Relaxed structures from a DFT study of the coincidence interface of Cu(111) with Ta-terminated trigonal Ta2N(0001)

They can include metastable forms and reference structures, such as a clean host or a free molecule. Learned potentials proposed many of the starting structures, and made any amorphous part.

A periodic cell (Cu90N18Ta36), relaxed in r2SCAN with the first 31 atoms held:
144
Lattice="8.849 2.1896 0 -6.3207 6.5687 0 0 0 24.4581" pbc="T T T"
Cu 0.284 0.52 1.147
Cu 1.645 2.766 1.105
Cu 4.096 3.133 1.147
Cu 0.53 4.938 1.065
Cu -1.868 5.094 1.147
Cu -4.493 5.151 1.105
Cu 3.032 5.288 1.065
Cu -3.376 7.295 1.064
Cu 1.479 7.28 1.065
Cu -0.961 7.4 1.105
Cu -0.794 2.678 1.316
Cu 6.504 2.988 1.316
Cu 5.651 5.271 1.316
N 2.528 2.434 22.046
N 0.414 4.614 22.036
N 3.371 5.349 22.036
N -4.647 6.081 22.046
N -1.689 6.802 22.046
N 1.256 7.543 22.036
N -0.437 1.718 22.081
N 5.494 3.158 22.081
N -2.545 3.871 22.081
Ta 1.271 1.219 23.338
Ta 4.208 1.929 23.338
Ta 2.095 4.14 23.343
Ta -2.966 5.6 23.338
Ta 0.005 6.324 23.343
Ta 2.941 7.042 23.343
Ta 7.206 2.64 23.394
Ta -0.844 3.46 23.394
Ta 4.999 4.837 23.394
Cu 2.949 2.172 3.22
Cu 1.727 4.353 3.183
Cu 0.367 6.518 3.181
Cu -4.65 6.572 3.218
Cu -2.131 6.55 3.221
Cu 2.918 6.613 3.178
Cu 0.452 2.128 3.309
Cu 5.398 2.164 3.309
Cu 7.925 2.168 3.26
Cu -0.815 4.32 3.262
Cu -3.366 4.434 3.307
Cu 4.222 4.429 3.258
Cu 6.726 4.37 3.384
Cu 1.681 1.439 5.339
Cu 4.184 1.428 5.345
Cu 0.419 3.636 5.321
Cu 2.935 3.629 5.306
Cu -3.398 5.84 5.337
Cu -0.864 5.821 5.312
Cu 1.664 5.822 5.27
Cu 4.178 5.836 5.311
Cu 0.392 7.994 5.328
Cu 2.923 8.017 5.297
Cu -0.856 1.438 5.357
Cu 5.443 3.625 5.357
Cu -2.127 3.653 5.355
Cu 0.383 0.7 7.388
Cu -0.872 2.907 7.393
Cu 1.656 2.901 7.392
Cu 4.183 2.894 7.406
Cu 6.709 2.892 7.399
Cu -4.671 5.08 7.376
Cu -2.126 5.101 7.399
Cu 0.404 5.094 7.396
Cu 2.916 5.085 7.383
Cu 5.445 5.088 7.38
Cu -3.397 7.274 7.41
Cu -0.866 7.277 7.421
Cu 1.659 7.268 7.39
Cu 0.374 2.165 9.438
Cu -3.395 4.338 9.419
Cu 6.709 4.35 9.448
Cu -4.697 6.535 9.417
Cu 2.935 2.165 9.452
Cu 5.422 2.16 9.505
Cu 7.927 2.154 9.471
Cu -0.858 4.346 9.471
Cu 1.67 4.347 9.49
Cu 4.194 4.362 9.46
Cu 0.38 6.54 9.511
Cu 2.91 6.54 9.476
Cu -2.134 6.557 9.492
Cu 1.664 1.449 11.401
Cu -3.475 5.752 11.393
Cu -0.879 1.457 11.527
Cu -2.142 3.6 11.518
Cu 3.041 3.606 11.521
Cu 5.491 3.63 11.523
Cu -0.911 5.721 11.547
Cu 2.823 8.051 11.523
Cu 0.464 3.573 11.581
Cu 1.644 5.809 11.586
Cu 4.179 5.84 11.557
Cu 0.258 7.976 11.615
Cu 3.238 0.809 13.045
Cu 0.607 1.144 13.591
Cu 4.63 2.636 13.605
Cu -2.451 5.021 13.571
Cu 5.432 4.978 13.645
Cu -4.81 5.48 13.593
Cu 6.993 2.907 13.67
Cu -0.918 3.041 13.658
Cu 2.18 2.959 13.651
Cu 0.566 4.898 13.694
Cu 3.065 5.254 13.683
Cu -0.819 6.868 13.669
Cu 1.612 7.287 13.669
Ta -3.378 7.294 15.635
Ta 5.926 1.486 15.849
Ta 0.817 2.926 15.837
Ta 3.767 3.667 15.82
Ta -1.229 5.11 15.83
Ta 4.635 6.536 15.819
Ta 2.532 8.723 15.823
Ta 6.735 4.375 15.873
Ta 1.686 5.835 15.873
N -0.416 1.682 17.126
N 2.531 2.397 17.091
N 5.455 3.165 17.138
N -2.526 3.905 17.126
N -4.609 6.091 17.09
N -1.718 6.822 17.087
N 0.424 4.616 17.16
N 3.372 5.349 17.156
N 1.262 7.539 17.157
Ta 1.267 1.207 18.395
Ta 4.203 1.938 18.396
Ta 7.162 2.674 18.418
Ta -0.845 3.4 18.415
Ta 2.105 4.127 18.417
Ta 5.057 4.864 18.419
Ta -2.952 5.6 18.393
Ta -0.008 6.323 18.415
Ta 2.95 7.054 18.416
Ta -0.004 0.004 20.772
Ta 5.893 1.461 20.77
Ta 0.834 2.912 20.77
Ta 3.793 3.642 20.773
Ta 6.738 4.376 20.795
Ta -1.275 5.103 20.771
Ta 1.681 5.835 20.762
Ta 4.636 6.565 20.772
Ta -3.376 7.295 20.767

A periodic cell (Cu92N18Ta36), relaxed in r2SCAN with the first 31 atoms held:
146
Lattice="8.849 2.1896 0 -6.3207 6.5687 0 0 0 24.4581" pbc="T T T"
Cu 0.284 0.52 1.147
Cu 1.645 2.766 1.105
Cu 4.096 3.133 1.147
Cu 0.53 4.938 1.065
Cu -1.868 5.094 1.147
Cu -4.493 5.151 1.105
Cu 3.032 5.288 1.065
Cu -3.376 7.295 1.064
Cu 1.479 7.28 1.065
Cu -0.961 7.4 1.105
Cu -0.794 2.678 1.316
Cu 6.504 2.988 1.316
Cu 5.651 5.271 1.316
N 2.528 2.434 22.046
N 0.414 4.614 22.036
N 3.371 5.349 22.036
N -4.647 6.081 22.046
N -1.689 6.802 22.046
N 1.256 7.543 22.036
N -0.437 1.718 22.081
N 5.494 3.158 22.081
N -2.545 3.871 22.081
Ta 1.271 1.219 23.338
Ta 4.208 1.929 23.338
Ta 2.095 4.14 23.343
Ta -2.966 5.6 23.338
Ta 0.005 6.324 23.343
Ta 2.941 7.042 23.343
Ta 7.206 2.64 23.394
Ta -0.844 3.46 23.394
Ta 4.999 4.837 23.394
Cu 3.006 2.158 3.205
Cu 7.98 2.15 3.245
Cu -0.759 4.302 3.247
Cu 1.783 4.337 3.167
Cu -2.077 6.535 3.215
Cu 0.423 6.497 3.171
Cu -4.595 6.557 3.207
Cu 2.974 6.596 3.173
Cu 0.508 2.111 3.286
Cu 5.455 2.146 3.301
Cu -3.31 4.421 3.304
Cu 4.279 4.413 3.255
Cu -2.067 2.164 3.372
Cu -0.75 1.408 5.327
Cu 1.785 1.418 5.311
Cu 4.283 1.401 5.318
Cu -2.029 3.619 5.339
Cu 0.52 3.606 5.299
Cu 3.033 3.603 5.291
Cu 5.543 3.596 5.341
Cu -3.298 5.813 5.325
Cu -0.764 5.785 5.284
Cu 1.767 5.788 5.253
Cu 4.278 5.805 5.31
Cu 0.497 7.96 5.292
Cu 3.028 7.987 5.275
Cu 6.862 2.848 7.348
Cu 1.809 7.222 7.345
Cu 0.548 0.665 7.352
Cu -0.72 2.861 7.363
Cu 1.803 2.867 7.383
Cu 4.322 2.857 7.373
Cu -4.527 5.04 7.367
Cu -1.985 5.049 7.37
Cu 0.548 5.045 7.368
Cu 3.055 5.04 7.382
Cu 5.585 5.046 7.371
Cu -3.251 7.243 7.378
Cu -0.719 7.227 7.353
Cu -1.954 2.106 9.391
Cu 0.577 2.112 9.421
Cu 3.109 2.132 9.436
Cu 5.629 2.101 9.39
Cu 8.161 2.104 9.382
Cu -3.216 4.302 9.416
Cu -0.668 4.285 9.434
Cu 4.361 4.306 9.441
Cu -4.476 6.481 9.397
Cu -1.951 6.481 9.41
Cu 0.583 6.472 9.433
Cu 1.845 4.3 9.522
Cu 3.084 6.475 9.458
Cu 1.885 1.343 11.421
Cu 4.398 1.329 11.45
Cu -0.679 1.362 11.432
Cu -1.932 3.538 11.445
Cu 5.691 3.51 11.423
Cu 0.628 7.95 11.422
Cu 3.159 7.969 11.437
Cu -3.181 5.74 11.495
Cu -0.69 5.731 11.469
Cu 4.431 5.773 11.485
Cu 0.627 3.494 11.597
Cu 3.22 3.556 11.607
Cu 1.841 5.752 11.685
Cu 0.525 1.158 13.543
Cu 2.632 1.919 13.629
Cu 4.817 2.328 13.607
Cu -0.998 2.775 13.578
Cu 5.401 4.478 13.586
Cu -0.137 4.824 13.64
Cu 0.119 7.024 13.555
Cu 2.251 7.546 13.592
Cu 7.081 2.763 13.704
Cu 1.997 4.089 13.652
Cu -2.664 4.399 13.678
Cu 3.556 5.746 13.712
Cu -4.363 5.961 13.708
Cu -2.095 6.615 13.675
Ta 0.811 2.94 15.776
Ta 3.733 3.676 15.773
Ta 1.64 5.839 15.776
Ta 2.906 0.733 15.873
Ta 5.852 1.461 15.865
Ta 8.834 2.202 15.86
Ta 6.7 4.41 15.864
Ta -1.307 5.129 15.87
Ta 4.608 6.575 15.878
N -0.449 1.719 17.135
N 2.494 2.456 17.121
N 5.435 3.177 17.131
N 0.399 4.623 17.125
N 3.325 5.355 17.126
N 1.236 7.546 17.133
N -2.552 3.9 17.17
N -4.669 6.087 17.169
N -1.718 6.825 17.167
Ta 1.233 1.229 18.419
Ta 4.186 1.961 18.42
Ta 7.135 2.684 18.42
Ta -0.864 3.409 18.423
Ta 2.081 4.143 18.411
Ta 5.027 4.867 18.423
Ta -2.976 5.603 18.433
Ta -0.022 6.332 18.421
Ta 2.915 7.061 18.423
Ta 2.94 0.729 20.771
Ta 5.89 1.463 20.774
Ta 8.841 2.194 20.775
Ta 0.831 2.915 20.778
Ta 3.787 3.644 20.779
Ta 6.733 4.378 20.794
Ta -1.278 5.105 20.779
Ta 1.676 5.836 20.768
Ta 4.63 6.564 20.778

A periodic cell (Cu92N18Ta36), relaxed in r2SCAN with the first 31 atoms held:
146
Lattice="8.849 2.1896 0 -6.3207 6.5687 0 0 0 24.4581" pbc="T T T"
Cu 0.284 0.52 1.147
Cu 1.645 2.766 1.105
Cu 4.096 3.133 1.147
Cu 0.53 4.938 1.065
Cu -1.868 5.094 1.147
Cu -4.493 5.151 1.105
Cu 3.032 5.288 1.065
Cu -3.376 7.295 1.064
Cu 1.479 7.28 1.065
Cu -0.961 7.4 1.105
Cu -0.794 2.678 1.316
Cu 6.504 2.988 1.316
Cu 5.651 5.271 1.316
N 2.528 2.434 22.046
N 0.414 4.614 22.036
N 3.371 5.349 22.036
N -4.647 6.081 22.046
N -1.689 6.802 22.046
N 1.256 7.543 22.036
N -0.437 1.718 22.081
N 5.494 3.158 22.081
N -2.545 3.871 22.081
Ta 1.271 1.219 23.338
Ta 4.208 1.929 23.338
Ta 2.095 4.14 23.343
Ta -2.966 5.6 23.338
Ta 0.005 6.324 23.343
Ta 2.941 7.042 23.343
Ta 7.206 2.64 23.394
Ta -0.844 3.46 23.394
Ta 4.999 4.837 23.394
Cu 2.957 2.133 3.204
Cu 7.933 2.127 3.245
Cu 1.732 4.314 3.17
Cu 4.231 4.392 3.248
Cu -4.643 6.531 3.215
Cu -2.126 6.508 3.209
Cu 0.373 6.475 3.168
Cu 2.923 6.573 3.173
Cu 0.462 2.086 3.295
Cu 5.405 2.124 3.29
Cu -0.808 4.278 3.254
Cu -3.36 4.393 3.306
Cu 6.737 4.33 3.373
Cu -0.837 1.364 5.335
Cu 1.697 1.369 5.321
Cu 4.198 1.35 5.309
Cu 5.457 3.549 5.329
Cu -2.114 3.574 5.345
Cu 0.431 3.562 5.313
Cu 2.944 3.556 5.279
Cu -0.851 5.742 5.292
Cu 1.674 5.745 5.254
Cu -3.383 5.764 5.324
Cu 4.188 5.761 5.297
Cu 0.406 7.917 5.291
Cu 2.936 7.944 5.281
Cu 0.417 0.601 7.366
Cu -0.847 2.797 7.38
Cu 1.676 2.8 7.382
Cu 4.196 2.781 7.353
Cu 6.734 2.781 7.352
Cu -4.654 4.975 7.353
Cu -2.105 4.984 7.379
Cu 0.418 4.985 7.386
Cu 2.926 4.975 7.357
Cu 5.46 4.977 7.352
Cu -3.373 7.165 7.378
Cu -0.844 7.161 7.37
Cu 1.674 7.158 7.355
Cu 0.416 2.029 9.438
Cu 2.938 2.018 9.412
Cu 5.465 2.023 9.405
Cu 7.99 2.016 9.404
Cu -3.382 4.214 9.386
Cu 4.201 4.206 9.393
Cu 6.724 4.203 9.391
Cu -4.648 6.395 9.397
Cu -2.098 6.382 9.435
Cu 2.917 6.395 9.431
Cu -0.827 4.204 9.465
Cu 1.677 4.226 9.498
Cu 0.408 6.388 9.487
Cu 4.218 1.24 11.438
Cu -0.883 1.278 11.439
Cu -2.162 3.432 11.409
Cu 4.215 5.616 11.412
Cu 1.678 1.218 11.462
Cu 2.99 3.403 11.469
Cu 5.466 3.442 11.474
Cu -3.405 5.64 11.453
Cu 2.954 7.844 11.456
Cu 0.407 7.868 11.469
Cu 0.466 3.388 11.607
Cu -0.891 5.565 11.611
Cu 1.666 5.674 11.691
Cu 0.171 1.357 13.614
Cu 4.555 2.358 13.648
Cu 6.762 2.923 13.641
Cu -1.242 3.061 13.579
Cu -2.914 4.544 13.581
Cu 3.489 6.247 13.572
Cu -2.346 6.692 13.585
Cu -0.144 6.891 13.599
Cu 1.894 7.757 13.614
Cu 2.313 2.003 13.653
Cu 2.607 4.225 13.668
Cu 5.115 4.598 13.694
Cu 0.367 4.671 13.694
Cu -4.614 6.227 13.724
Ta 0.826 2.979 15.781
Ta -1.263 5.149 15.772
Ta 1.663 5.877 15.774
Ta 0.001 0.036 15.873
Ta 2.938 0.765 15.873
Ta 5.899 1.489 15.857
Ta -2.106 2.235 15.865
Ta 3.773 3.672 15.878
Ta -4.218 4.423 15.861
N -0.42 1.746 17.142
N 2.498 2.466 17.146
N -2.522 3.932 17.138
N 0.411 4.658 17.114
N 3.35 5.387 17.134
N -1.686 6.828 17.139
N 1.257 7.561 17.142
N 5.476 3.194 17.154
N -4.642 6.11 17.163
Ta 1.255 1.246 18.424
Ta 4.208 1.973 18.423
Ta 7.153 2.702 18.426
Ta -0.848 3.433 18.417
Ta 2.099 4.163 18.417
Ta 5.051 4.892 18.424
Ta -2.953 5.618 18.422
Ta -0.007 6.347 18.416
Ta 2.939 7.076 18.424
Ta -0.005 0.007 20.779
Ta 2.944 0.731 20.771
Ta 5.893 1.465 20.775
Ta 0.832 2.918 20.778
Ta 3.79 3.647 20.774
Ta 6.737 4.381 20.794
Ta -1.275 5.109 20.779
Ta 1.679 5.84 20.768
Ta 4.634 6.568 20.778

A slab (Cu91N18Ta36), relaxed in r2SCAN with the first 31 atoms held:
145
Lattice="8.849 2.1896 0 -6.3207 6.5687 0 0 0 35.3988" pbc="T T F"
N -0.431 1.711 12.839
N 2.533 2.427 12.804
N 5.499 3.151 12.839
N -2.539 3.864 12.839
N 0.419 4.607 12.794
N 3.376 5.342 12.794
N -4.642 6.074 12.804
N -1.684 6.795 12.804
N 1.262 7.536 12.794
Ta 1.276 1.212 14.096
Ta 4.213 1.922 14.096
Ta 2.1 4.133 14.101
Ta -2.961 5.592 14.096
Ta 0.01 6.317 14.101
Ta 2.946 7.035 14.101
Ta 7.211 2.633 14.152
Ta -0.839 3.453 14.152
Ta 5.005 4.83 14.152
Cu 1.651 2.758 16.321
Cu 0.535 4.931 16.282
Cu -4.488 5.143 16.321
Cu 3.038 5.28 16.282
Cu -3.371 7.288 16.28
Cu 1.484 7.273 16.282
Cu -0.956 7.393 16.321
Cu 0.289 0.513 16.364
Cu 4.101 3.126 16.364
Cu -1.862 5.087 16.364
Cu -0.789 2.671 16.532
Cu 6.509 2.981 16.532
Cu 5.657 5.264 16.532
Ta 0.842 2.909 6.633
Ta 3.794 3.639 6.633
Ta 6.742 4.368 6.63
Ta -1.264 5.097 6.633
Ta 1.686 5.828 6.638
Ta 4.636 6.557 6.633
Ta -3.371 7.288 6.633
Ta -0.421 8.019 6.633
Ta 2.527 8.748 6.633
N -0.424 1.693 7.906
N 2.529 2.422 7.906
N 5.479 3.154 7.906
N -2.527 3.88 7.906
N 0.42 4.609 7.907
N 3.374 5.341 7.907
N -4.635 6.072 7.906
N -1.686 6.801 7.906
N 1.263 7.534 7.907
Ta 1.264 1.206 9.165
Ta 4.214 1.936 9.165
Ta 7.163 2.666 9.169
Ta -0.842 3.394 9.169
Ta 2.108 4.125 9.168
Ta 5.057 4.856 9.169
Ta -2.95 5.585 9.165
Ta 0 6.314 9.168
Ta 2.949 7.046 9.168
Ta 0.839 2.905 11.529
Ta 3.797 3.634 11.53
Ta 6.742 4.368 11.548
Ta -1.27 5.097 11.53
Ta 1.686 5.828 11.521
Ta 4.64 6.556 11.529
Ta -3.371 7.288 11.521
Ta -0.422 8.023 11.529
Ta 2.53 8.753 11.53
Cu 2.962 2.172 18.428
Cu 1.741 4.353 18.387
Cu 0.38 6.518 18.387
Cu -4.635 6.572 18.428
Cu -2.119 6.551 18.428
Cu 2.935 6.614 18.387
Cu 0.466 2.126 18.521
Cu 5.41 2.167 18.521
Cu 7.942 2.168 18.471
Cu -0.801 4.318 18.471
Cu -3.348 4.433 18.521
Cu 4.237 4.43 18.471
Cu 6.742 4.368 18.6
Cu 1.704 1.443 20.545
Cu 4.2 1.436 20.545
Cu 0.44 3.639 20.523
Cu 2.955 3.637 20.504
Cu -3.375 5.847 20.545
Cu -0.847 5.825 20.504
Cu 1.686 5.828 20.461
Cu 4.204 5.844 20.523
Cu 0.413 8.002 20.523
Cu 2.949 8.023 20.504
Cu -0.831 1.44 20.573
Cu 5.464 3.632 20.573
Cu -2.106 3.653 20.573
Cu 0.43 0.713 22.605
Cu -0.838 2.913 22.608
Cu 1.687 2.909 22.592
Cu 4.205 2.905 22.605
Cu 6.743 2.903 22.608
Cu -4.636 5.1 22.592
Cu -2.106 5.108 22.605
Cu 0.424 5.104 22.57
Cu 2.944 5.098 22.57
Cu 5.472 5.101 22.608
Cu -3.371 7.288 22.618
Cu -0.843 7.286 22.592
Cu 1.689 7.283 22.57
Cu 1.684 4.369 24.643
Cu 0.423 6.559 24.643
Cu 2.95 6.556 24.643
Cu 0.422 2.176 24.663
Cu 2.946 2.179 24.668
Cu 5.475 2.18 24.663
Cu 8.007 2.173 24.655
Cu -3.369 4.37 24.663
Cu -0.839 4.372 24.655
Cu 4.208 4.37 24.655
Cu 6.742 4.368 24.664
Cu -4.634 6.555 24.668
Cu -2.105 6.561 24.668
Cu -0.843 1.445 26.716
Cu 1.685 1.447 26.724
Cu 4.213 1.45 26.724
Cu -2.104 3.641 26.716
Cu 0.422 3.639 26.711
Cu 2.946 3.64 26.714
Cu 5.474 3.64 26.716
Cu -3.369 5.829 26.724
Cu -0.84 5.831 26.714
Cu 1.686 5.828 26.704
Cu 4.213 5.829 26.711
Cu 0.422 8.017 26.711
Cu 2.951 8.014 26.714
Cu 0.421 0.714 28.76
Cu -0.842 2.907 28.755
Cu 1.682 2.908 28.758
Cu 4.21 2.912 28.76
Cu 6.74 2.909 28.755
Cu -4.633 5.095 28.758
Cu -2.102 5.1 28.76
Cu 0.422 5.1 28.752
Cu 2.948 5.099 28.752
Cu 5.479 5.1 28.755
Cu -3.371 7.288 28.768
Cu -0.841 7.292 28.758
Cu 1.686 7.286 28.752

A slab (Cu91N18Ta36), relaxed in r2SCAN with the first 31 atoms held:
145
Lattice="8.849 2.1896 0 -6.3207 6.5687 0 0 0 35.7795" pbc="T T F"
N -0.436 1.719 15.322
N 2.528 2.435 15.287
N 5.494 3.16 15.322
N -2.545 3.872 15.322
N 0.414 4.616 15.277
N 3.371 5.35 15.277
N -4.647 6.082 15.287
N -1.689 6.803 15.287
N 1.256 7.544 15.277
Ta 1.271 1.22 16.579
Ta 4.208 1.93 16.579
Ta 7.206 2.642 16.635
Ta -0.844 3.461 16.635
Ta 2.095 4.141 16.585
Ta 4.999 4.838 16.635
Ta -2.966 5.601 16.579
Ta 0.005 6.325 16.585
Ta 2.941 7.043 16.585
Cu 0.284 0.521 18.847
Cu 1.646 2.767 18.804
Cu 4.096 3.135 18.847
Cu 0.53 4.94 18.765
Cu -1.868 5.095 18.847
Cu -4.493 5.152 18.804
Cu 3.032 5.289 18.765
Cu -3.376 7.296 18.763
Cu 1.479 7.281 18.765
Cu -0.961 7.402 18.804
Cu -0.794 2.679 19.016
Cu 6.504 2.989 19.016
Cu 5.652 5.272 19.016
Cu -3.376 7.296 6.345
Cu 0.606 1.407 6.954
Cu 4.702 2.413 6.954
Cu 7.086 2.977 7.034
Cu 2.367 3.078 6.951
Cu -1.074 3.19 7.034
Cu 0.641 4.832 7.023
Cu 5.35 4.774 7.034
Cu -2.796 4.931 6.954
Cu 3.069 5.439 7.023
Cu -5.123 5.621 6.951
Cu -1.052 6.621 6.951
Cu 1.33 7.238 7.023
Ta -3.376 7.296 8.904
Ta 0.834 2.935 9.09
Ta 3.784 3.665 9.089
Ta -1.252 5.101 9.089
Ta 4.616 6.554 9.09
Ta -0.409 8.021 9.09
Ta 2.51 8.744 9.089
Ta 6.737 4.377 9.171
Ta 1.68 5.837 9.158
N 2.531 2.401 10.341
N -4.618 6.102 10.341
N -1.721 6.818 10.341
N -0.409 1.695 10.386
N 5.459 3.148 10.386
N -2.538 3.908 10.386
N 0.41 4.613 10.414
N 3.375 5.348 10.414
N 1.256 7.549 10.414
Ta 1.266 1.212 11.636
Ta 4.203 1.939 11.636
Ta -2.957 5.6 11.636
Ta 7.157 2.674 11.664
Ta -0.848 3.403 11.664
Ta 2.104 4.13 11.657
Ta 5.052 4.864 11.664
Ta -0.009 6.323 11.657
Ta 2.946 7.057 11.657
Ta -0.003 0.003 14.019
Ta 5.893 1.462 14.018
Ta 0.834 2.914 14.018
Ta 3.791 3.643 14.019
Ta 6.737 4.377 14.045
Ta -1.275 5.106 14.019
Ta 1.68 5.837 14.001
Ta 4.634 6.565 14.018
Ta -3.376 7.296 14.013
Cu 2.956 2.18 20.909
Cu 1.736 4.361 20.869
Cu 0.375 6.526 20.869
Cu -4.64 6.58 20.909
Cu -2.124 6.56 20.909
Cu 2.93 6.622 20.869
Cu 0.461 2.134 21.002
Cu 5.404 2.175 21.002
Cu 7.935 2.176 20.952
Cu -0.805 4.325 20.952
Cu -3.352 4.442 21.002
Cu 4.232 4.44 20.952
Cu 6.737 4.377 21.082
Cu 1.68 5.837 22.944
Cu 4.194 1.444 23.026
Cu 1.699 1.452 23.026
Cu 0.435 3.646 23.005
Cu 2.95 3.644 22.985
Cu -0.853 5.833 22.985
Cu -3.381 5.856 23.026
Cu 4.2 5.853 23.005
Cu 0.406 8.01 23.005
Cu 2.944 8.032 22.985
Cu -0.836 1.448 23.053
Cu 5.458 3.641 23.053
Cu -2.11 3.662 23.053
Cu 0.418 5.112 25.048
Cu 2.938 5.106 25.048
Cu 1.684 7.292 25.048
Cu 0.424 0.721 25.084
Cu -0.844 2.92 25.087
Cu 1.682 2.917 25.072
Cu 4.199 2.914 25.084
Cu 6.737 2.912 25.087
Cu -4.641 5.108 25.072
Cu -2.11 5.116 25.084
Cu 5.468 5.109 25.087
Cu -3.376 7.296 25.097
Cu -0.849 7.295 25.072
Cu 0.417 2.185 27.136
Cu 2.942 2.188 27.143
Cu 5.47 2.187 27.136
Cu 8.002 2.181 27.129
Cu -3.375 4.379 27.136
Cu -0.843 4.381 27.129
Cu 1.679 4.378 27.117
Cu 4.202 4.379 27.129
Cu 6.737 4.377 27.137
Cu -4.64 6.564 27.143
Cu -2.11 6.568 27.143
Cu 0.418 6.566 27.117
Cu 2.944 6.565 27.117
Cu -0.848 1.456 29.173
Cu 1.679 1.457 29.182
Cu 4.209 1.459 29.182
Cu -2.11 3.648 29.173
Cu 0.417 3.648 29.17
Cu 2.943 3.649 29.172
Cu 5.471 3.648 29.173
Cu -3.376 5.835 29.182
Cu -0.845 5.837 29.172
Cu 1.68 5.837 29.162
Cu 4.207 5.837 29.17
Cu 0.416 8.025 29.17
Cu 2.943 8.023 29.172
